Relaxed surfaces of Te5Yb6Sb2Mg2 (R-3m)

Miller indices refer to the conventional cell with roughly a = 4.5 Å, c = 76.8 Å. A slab's termination, or an adsorbate's site, needn't be the most stable one. Unless it was free, the lattice is the bulk crystal's, which may come from another functional.

A (1 0 -1 13) slab (8 Mg, 8 Sb, 20 Te and 24 Yb atoms), relaxed in r2SCAN+rVV10 with the first 28 atoms held:
60
Lattice="4.4905 0 0 -2.2453 30.3429 0 0 0 27.0961" pbc="T T F"
Sb 0 14.996 11.385
Yb 2.245 17.23 11.452
Te 0 19.421 11.547
Yb 2.245 21.614 11.642
Te 0 23.803 11.739
Yb 2.245 25.994 11.834
Te 0 28.183 11.931
Yb 0 0.029 12.028
Te 2.245 2.221 12.123
Yb 0 4.409 12.221
Te 2.245 6.602 12.315
Yb 0 8.794 12.41
Sb 2.245 11.028 12.477
Mg 0 12.566 13.008
Mg 0 15.617 14.088
Sb 2.245 17.155 14.619
Yb 0 19.39 14.686
Te 2.245 21.581 14.781
Yb 0 23.774 14.876
Te 2.245 25.963 14.973
Yb 0 28.154 15.068
Te 0 0 15.165
Yb 2.245 2.189 15.262
Te 0 4.38 15.357
Yb 2.245 6.569 15.455
Te 0 8.762 15.549
Yb 2.245 10.953 15.644
Sb 0 13.187 15.711
Mg 0 11.278 7.754
Sb 2.245 12.848 7.954
Te 2.245 17.336 8.237
Yb 0 15.134 8.326
Te 2.245 21.729 8.431
Yb 0 19.534 8.533
Te 2.245 26.106 8.623
Yb 0 23.915 8.726
Te 0 0.124 8.815
Yb 0 28.281 8.919
Te 0 4.459 9.015
Sb 0 8.79 9.008
Yb 2.245 2.287 9.112
Yb 2.245 6.614 9.267
Mg 2.245 10.282 9.753
Mg 2.245 13.403 10.743
Mg 2.245 14.78 16.353
Mg 2.245 17.901 17.343
Yb 2.245 21.569 17.829
Yb 2.245 25.897 17.984
Sb 0 19.393 18.088
Te 0 23.724 18.081
Yb 2.245 30.245 18.177
Te 0 28.059 18.282
Yb 0 4.269 18.37
Te 2.245 2.077 18.473
Yb 0 8.649 18.564
Te 2.245 6.454 18.665
Yb 0 13.049 18.77
Te 2.245 10.847 18.859
Sb 2.245 15.335 19.142
Mg 0 16.905 19.342

A (1 0 -1 16) slab (8 Mg, 8 Sb, 20 Te and 24 Yb atoms), relaxed in r2SCAN+rVV10 with the first 30 atoms held:
60
Lattice="4.4905 0 0 0 32.6632 0 0 0 25.7784" pbc="T T F"
Sb 2.245 10.707 10.624
Yb 0 8.478 10.779
Te 2.245 6.287 10.901
Yb 0 4.096 11.025
Mg 0 12.291 11.001
Te 2.245 1.908 11.145
Yb 0 32.382 11.267
Te 2.245 30.194 11.387
Yb 0 28.006 11.508
Te 2.245 25.816 11.63
Yb 0 23.629 11.749
Mg 0 15.434 11.773
Te 2.245 21.437 11.873
Yb 0 19.247 11.995
Sb 2.245 17.017 12.15
Sb 0 13.177 13.629
Yb 2.245 10.947 13.783
Te 0 8.757 13.906
Yb 2.245 6.565 14.029
Mg 2.245 14.76 14.005
Te 0 4.378 14.149
Yb 2.245 2.188 14.271
Te 0 0 14.391
Yb 2.245 30.475 14.512
Te 0 28.285 14.634
Mg 2.245 17.903 14.778
Yb 2.245 26.098 14.754
Te 0 23.906 14.877
Yb 2.245 21.716 14.999
Sb 0 19.487 15.154
Sb 0 8.162 7.549
Te 0 3.837 7.847
Yb 2.245 6.071 7.854
Mg 2.245 9.626 7.982
Yb 2.245 1.704 8.132
Te 0 32.164 8.068
Te 0 27.803 8.304
Yb 2.245 30 8.375
Te 0 23.422 8.544
Yb 2.245 25.625 8.618
Mg 2.245 12.918 8.736
Te 0 19.018 8.794
Yb 2.245 21.235 8.861
Sb 0 14.53 9.039
Yb 2.245 16.813 9.099
Yb 0 13.381 16.679
Sb 2.245 15.664 16.74
Yb 0 8.959 16.917
Te 2.245 11.176 16.984
Mg 0 17.276 17.043
Yb 0 4.569 17.16
Te 2.245 6.772 17.234
Yb 0 0.194 17.403
Te 2.245 2.391 17.474
Yb 0 28.49 17.646
Te 2.245 30.693 17.71
Mg 0 20.568 17.796
Yb 0 24.123 17.924
Te 2.245 26.357 17.932
Sb 2.245 22.032 18.23

A (1 0 -1 10) slab (6 Mg, 6 Sb, 15 Te and 18 Yb atoms), relaxed in r2SCAN+rVV10 with the first 19 atoms held:
45
Lattice="4.4905 0 0 0 28.368 0 0 0 26.6315" pbc="T T F"
Yb 0 1.942 11.069
Sb 2.245 4.154 11.39
Te 0 12.599 11.424
Yb 2.245 14.767 11.767
Mg 0 5.622 12.093
Te 0 16.93 12.113
Yb 2.245 19.096 12.458
Te 0 21.26 12.804
Yb 2.245 23.424 13.149
Mg 0 8.53 13.514
Te 0 25.59 13.494
Yb 2.245 27.753 13.84
Te 0 1.553 14.184
Sb 2.245 9.997 14.217
Yb 2.245 3.719 14.528
Yb 0 12.209 14.538
Sb 0 5.931 14.849
Te 2.245 14.376 14.883
Yb 0 16.544 15.226
Yb 0 8.763 7.849
Te 2.245 10.941 7.886
Yb 0 13.076 8.457
Te 2.245 15.276 8.579
Yb 0 17.393 9.133
Te 2.245 19.588 9.283
Mg 2.245 6.567 9.639
Yb 0 21.704 9.815
Te 2.245 23.88 9.977
Yb 0 26.003 10.5
Te 2.245 28.155 10.652
Sb 0 8.131 10.755
Yb 2.245 10.345 11.089
Te 2.245 18.683 15.639
Mg 2.245 7.477 15.734
Yb 0 20.847 15.803
Te 2.245 22.968 16.315
Yb 0 25.16 16.49
Mg 2.245 10.644 16.995
Te 2.245 27.274 17.006
Yb 0 1.136 17.18
Te 2.245 3.236 17.7
Sb 0 11.942 17.785
Yb 0 5.529 17.898
Sb 2.245 7.638 18.546
Mg 0 9.321 18.686
